Relaxed surfaces of MnRuIn2Sc4 (P4/mmm)

Miller indices refer to the conventional cell with roughly a = 4.8 Å, c = 6.8 Å. A slab's termination, or an adsorbate's site, needn't be the most stable one. Unless it was free, the lattice is the bulk crystal's, which may come from another functional.

A (001) slab (8 In, 4 Mn, 4 Ru and 16 Sc atoms), relaxed in r2SCAN with the first 16 atoms held:
32
Lattice="4.7693 0 0 0 9.592 0 0 0 27.1455" pbc="T T F"
Sc 2.385 0 10.782
Sc 0 2.398 10.766
Sc 2.385 4.796 10.782
Sc 0 7.194 10.766
Mn 0 0 12.642
In 2.385 2.398 12.642
Mn 0 4.796 12.642
In 2.385 7.194 12.642
Sc 2.385 0 14.503
Sc 0 2.398 14.519
Sc 2.385 4.796 14.503
Sc 0 7.194 14.519
In 0 0 16.169
Ru 2.385 2.398 16.169
In 0 4.796 16.169
Ru 2.385 7.194 16.169
Sc 2.385 0 7.49
Sc 0 2.398 7.495
Sc 2.385 4.796 7.49
Sc 0 7.194 7.495
Ru 2.385 2.398 8.971
Ru 2.385 7.194 8.971
In 0 0 9.093
In 0 4.796 9.093
Sc 2.385 0 17.879
Sc 0 2.398 17.862
Sc 2.385 4.796 17.879
Sc 0 7.194 17.862
In 2.385 2.398 19.637
In 2.385 7.194 19.637
Mn 0 0 19.702
Mn 0 4.796 19.702

A (112) slab (20 In, 10 Mn, 10 Ru and 40 Sc atoms), relaxed in r2SCAN:
80
Lattice="9.7721 0 0 -0.0522 13.5274 0 0 0 24.8201" pbc="T T F"
In 7.107 0.243 7.236
In 7.081 7.006 7.236
Sc 5.115 4.829 7.285
Sc 5.089 11.592 7.285
Sc 4.623 1.743 7.466
Mn 2.301 3.587 7.539
Sc 4.597 8.507 7.466
Mn 2.274 10.35 7.539
Sc 9.278 5.026 7.581
In 2.27 6.547 7.556
Sc 9.252 11.79 7.581
In 2.244 13.31 7.556
Sc 9.594 1.638 7.682
Sc 9.568 8.402 7.682
Ru 7.158 3.224 7.995
Ru 7.132 9.988 7.995
Mn 4.476 6.577 9.714
Mn 4.449 13.341 9.714
Sc 7.06 1.606 9.923
In 4.614 3.439 9.911
Sc 7.105 5.124 9.896
Sc 7.034 8.369 9.923
In 4.588 10.203 9.911
Sc 7.079 11.888 9.896
Sc 2.096 1.67 9.997
In 9.39 3.356 10.024
Ru 9.532 6.734 9.981
Sc 2.07 8.433 9.997
In 9.364 10.12 10.024
Ru 9.506 13.498 9.981
Sc 2.007 4.988 10.111
Sc 1.981 11.751 10.111
Sc 9.529 1.646 12.373
Sc 4.508 1.656 12.373
Ru 2.123 3.352 12.41
Mn 7.009 3.352 12.41
Sc 9.51 5.049 12.447
Sc 4.49 5.059 12.447
In 2.11 6.734 12.41
In 6.996 6.734 12.41
Sc 4.482 8.42 12.373
Sc 9.502 8.41 12.373
Ru 2.097 10.116 12.41
Mn 6.983 10.116 12.41
Sc 4.464 11.822 12.447
Sc 9.484 11.812 12.447
In 2.084 13.498 12.41
In 6.97 13.498 12.41
Sc 2.239 1.717 14.709
Sc 2.213 8.481 14.709
In 4.628 3.348 14.796
Sc 2.15 5.035 14.823
Ru 4.46 6.734 14.839
In 4.602 10.112 14.796
Sc 2.124 11.799 14.823
Ru 4.434 13.498 14.839
Sc 6.913 1.581 14.924
In 9.404 3.265 14.909
Sc 6.958 5.099 14.897
Sc 6.887 8.344 14.924
In 9.378 10.029 14.909
Sc 6.932 11.863 14.897
Mn 9.543 0.127 15.106
Mn 9.517 6.891 15.106
Ru 6.86 3.48 16.825
Ru 6.834 10.244 16.825
Sc 4.424 5.066 17.138
Sc 4.398 11.83 17.138
Sc 4.74 1.679 17.24
Sc 4.714 8.442 17.24
In 1.976 0.158 17.264
Mn 1.946 3.118 17.281
In 1.95 6.922 17.264
Mn 1.92 9.882 17.281
Sc 9.396 4.961 17.355
Sc 9.37 11.725 17.355
Sc 8.903 1.876 17.535
Sc 8.877 8.64 17.535
In 6.911 6.462 17.584
In 6.885 13.226 17.584

A (101) slab (16 In, 8 Mn, 8 Ru and 32 Sc atoms), relaxed in r2SCAN with the first 28 atoms held:
64
Lattice="8.5293 0 0 0 9.5386 0 0 0 30.7639" pbc="T T F"
Sc 4.294 2.385 12.353
Sc 4.294 7.154 12.353
Sc 0.203 0 12.471
Sc 0.203 4.769 12.471
Mn 5.832 0 13.399
Ru 1.568 2.385 13.399
Mn 5.832 4.769 13.399
Ru 1.568 7.154 13.399
Sc 2.932 0 14.327
Sc 2.932 4.769 14.327
Sc 7.371 2.385 14.445
Sc 7.371 7.154 14.445
In 0.219 0 15.382
In 4.484 2.385 15.382
In 0.219 4.769 15.382
In 4.484 7.154 15.382
Sc 1.597 2.385 16.319
Sc 1.597 7.154 16.319
Sc 6.036 0 16.437
Sc 6.036 4.769 16.437
Mn 3.136 0 17.365
Ru 7.4 2.385 17.365
Mn 3.136 4.769 17.365
Ru 7.4 7.154 17.365
Sc 0.236 0 18.293
Sc 0.236 4.769 18.293
Sc 4.674 2.385 18.411
Sc 4.674 7.154 18.411
In 5.905 0.017 7.359
In 1.235 7.053 7.689
Sc 3.29 4.751 8.45
Sc 6.519 6.872 8.389
Sc 3.09 9.528 8.412
Sc 6.634 2.632 8.486
Mn 8.429 9.343 9.092
Mn 0.064 4.906 9.362
Ru 4.204 7.122 9.631
Ru 4.266 2.389 9.686
Sc 1.516 2.357 10.274
Sc 5.697 9.526 10.321
Sc 5.669 4.774 10.395
Sc 1.584 7.185 10.537
In 2.895 4.716 11.346
In 2.965 0.048 11.361
In 7.193 2.376 11.444
In 7.208 7.155 11.395
In 1.776 7.145 19.32
In 1.76 2.386 19.369
In 6.004 4.817 19.403
In 6.074 9.486 19.418
Sc 7.384 2.415 20.227
Sc 3.299 0.005 20.369
Sc 3.272 4.756 20.443
Sc 7.452 7.126 20.49
Ru 4.764 2.352 21.133
Ru 4.702 7.158 21.078
Mn 0.375 0.137 21.402
Mn 0.539 4.574 21.671
Sc 2.334 7.401 22.278
Sc 5.678 9.521 22.314
Sc 2.449 2.103 22.375
Sc 5.878 4.758 22.352
In 7.734 2.284 23.075
In 3.064 4.786 23.405
